Relaxed structures: Im-3m Ta(110) on P4/nmm LaOCl(001)

9 cells of Ta(110) on 4 of LaOCl(001), with [1-1-1] along [100]; the film is strained by +1.6% and −4.2% in the plane and +1.4% along its normal. The learned potential PET-MAD placed the film on the substrate, for up to three pairs of terminations. DFT then relaxed up to 6 Å on each side of the interface, with the rest of the substrate held and the rest of the film rigid, and the same atoms of each slab alone.

The interface (Cl24La24O24Ta45), relaxed in r2SCAN+rVV10:
117
Lattice="8.1982 0 0 0 8.1982 0 0 0 44.8" pbc="T T F"
Cl 2.048 0.003 7.143
Cl 6.147 0.003 7.143
Cl 2.048 4.102 7.143
Cl 6.147 4.102 7.143
La 0.003 2.049 8.557
La 4.102 2.049 8.557
La 0.003 6.148 8.557
La 4.102 6.148 8.557
O 0.005 0.001 9.771
O 4.105 0.001 9.771
O 2.054 2.05 9.768
O 6.153 2.05 9.768
O 0.005 4.1 9.771
O 4.105 4.1 9.771
O 2.054 6.149 9.768
O 6.153 6.149 9.768
La 2.052 0.002 10.979
La 6.151 0.002 10.979
La 2.052 4.101 10.979
La 6.151 4.101 10.979
Cl 0 2.05 12.332
Cl 4.099 2.05 12.332
Cl 0 6.149 12.332
Cl 4.099 6.149 12.332
Cl 2.05 0 14.134
Cl 6.149 0 14.134
Cl 2.05 4.099 14.134
Cl 6.149 4.099 14.134
La 0 2.05 15.465
La 4.099 2.05 15.465
La 0 6.149 15.465
La 4.099 6.149 15.465
O 0 0 16.677
O 4.099 0 16.677
O 2.05 2.05 16.677
O 6.149 2.05 16.677
O 0 4.099 16.677
O 4.099 4.099 16.677
O 2.05 6.149 16.677
O 6.149 6.149 16.677
La 2.05 0 17.89
La 6.149 0 17.89
La 2.05 4.099 17.89
La 6.149 4.099 17.89
Cl 0 2.05 19.221
Cl 4.099 2.05 19.221
Cl 0 6.149 19.221
Cl 4.099 6.149 19.221
Cl 2.05 0 21.023
Cl 6.149 0 21.023
Cl 2.05 4.099 21.023
Cl 6.149 4.099 21.023
La 4.093 2.056 22.333
La 0.008 6.149 22.349
La 0.008 2.051 22.366
La 4.089 6.14 22.368
O 6.13 2.058 23.518
O 0.009 8.178 23.542
O 2.075 2.059 23.573
O 0.017 4.129 23.592
O 4.09 4.107 23.581
O 2.036 6.139 23.648
O 6.156 6.145 23.559
O 4.08 8.185 23.561
La 2.05 0.006 24.796
La 6.125 0.012 24.756
La 2.059 4.077 24.829
La 6.159 4.096 24.77
Cl 8.163 1.999 25.811
Cl 4.192 2.038 26.073
Cl 4.21 6.084 26.119
Cl 7.949 6.436 26.423
Ta 0.231 2.04 28.331
Ta 2.92 1.935 28.399
Ta 5.696 1.991 28.365
Ta 4.84 4.745 28.407
Ta 7.51 4.728 28.428
Ta 3.849 7.412 28.351
Ta 1.192 7.499 28.485
Ta 6.572 7.511 28.511
Ta 2.077 4.673 28.603
Ta 4.773 0.632 30.71
Ta 7.521 0.638 30.746
Ta 6.619 3.338 30.732
Ta 3.887 3.357 30.721
Ta 0.232 6.094 30.736
Ta 5.687 6.087 30.746
Ta 2.047 0.642 30.772
Ta 1.137 3.353 30.767
Ta 2.967 6.111 30.753
Ta 0.231 1.994 33.103
Ta 2.963 1.994 33.103
Ta 5.696 1.994 33.103
Ta 2.052 4.727 33.103
Ta 4.785 4.727 33.103
Ta 7.518 4.727 33.103
Ta 1.141 7.46 33.103
Ta 3.874 7.46 33.103
Ta 6.607 7.46 33.103
Ta 2.053 0.628 35.49
Ta 4.785 0.628 35.49
Ta 7.518 0.628 35.49
Ta 1.142 3.36 35.49
Ta 3.874 3.36 35.49
Ta 6.607 3.36 35.49
Ta 0.231 6.093 35.49
Ta 2.964 6.093 35.49
Ta 5.696 6.093 35.49
Ta 0.232 1.994 37.729
Ta 2.965 1.994 37.729
Ta 5.697 1.994 37.729
Ta 2.054 4.727 37.729
Ta 4.787 4.727 37.729
Ta 7.519 4.727 37.729
Ta 1.143 7.459 37.729
Ta 3.876 7.459 37.729
Ta 6.608 7.459 37.729

The strained slab of Im-3m Ta(110) alone (Ta45), relaxed in r2SCAN+rVV10:
45
Lattice="8.1982 0 0 0 8.1982 0 0 0 22.4" pbc="T T F"
Ta 0.225 1.999 6.577
Ta 2.958 1.998 6.577
Ta 5.691 1.999 6.577
Ta 2.047 4.731 6.577
Ta 4.78 4.732 6.577
Ta 7.513 4.732 6.577
Ta 1.136 7.464 6.577
Ta 3.869 7.464 6.577
Ta 6.601 7.465 6.577
Ta 2.047 0.632 8.855
Ta 4.78 0.632 8.855
Ta 7.513 0.633 8.855
Ta 1.136 3.365 8.855
Ta 3.869 3.365 8.855
Ta 6.602 3.365 8.855
Ta 0.225 6.098 8.855
Ta 2.958 6.098 8.855
Ta 5.691 6.098 8.855
Ta 0.225 1.999 11.202
Ta 2.958 1.999 11.202
Ta 5.691 1.999 11.202
Ta 2.047 4.732 11.202
Ta 4.78 4.732 11.202
Ta 7.513 4.732 11.202
Ta 1.136 7.464 11.202
Ta 3.869 7.464 11.202
Ta 6.602 7.464 11.202
Ta 2.047 0.632 13.588
Ta 4.78 0.632 13.588
Ta 7.513 0.632 13.588
Ta 1.137 3.365 13.588
Ta 3.869 3.365 13.588
Ta 6.602 3.365 13.588
Ta 0.226 6.098 13.588
Ta 2.958 6.098 13.588
Ta 5.691 6.098 13.588
Ta 0.227 1.998 15.828
Ta 2.96 1.998 15.828
Ta 5.692 1.998 15.828
Ta 2.049 4.731 15.828
Ta 4.781 4.731 15.828
Ta 7.514 4.731 15.828
Ta 1.138 7.464 15.828
Ta 3.87 7.464 15.828
Ta 6.603 7.464 15.828
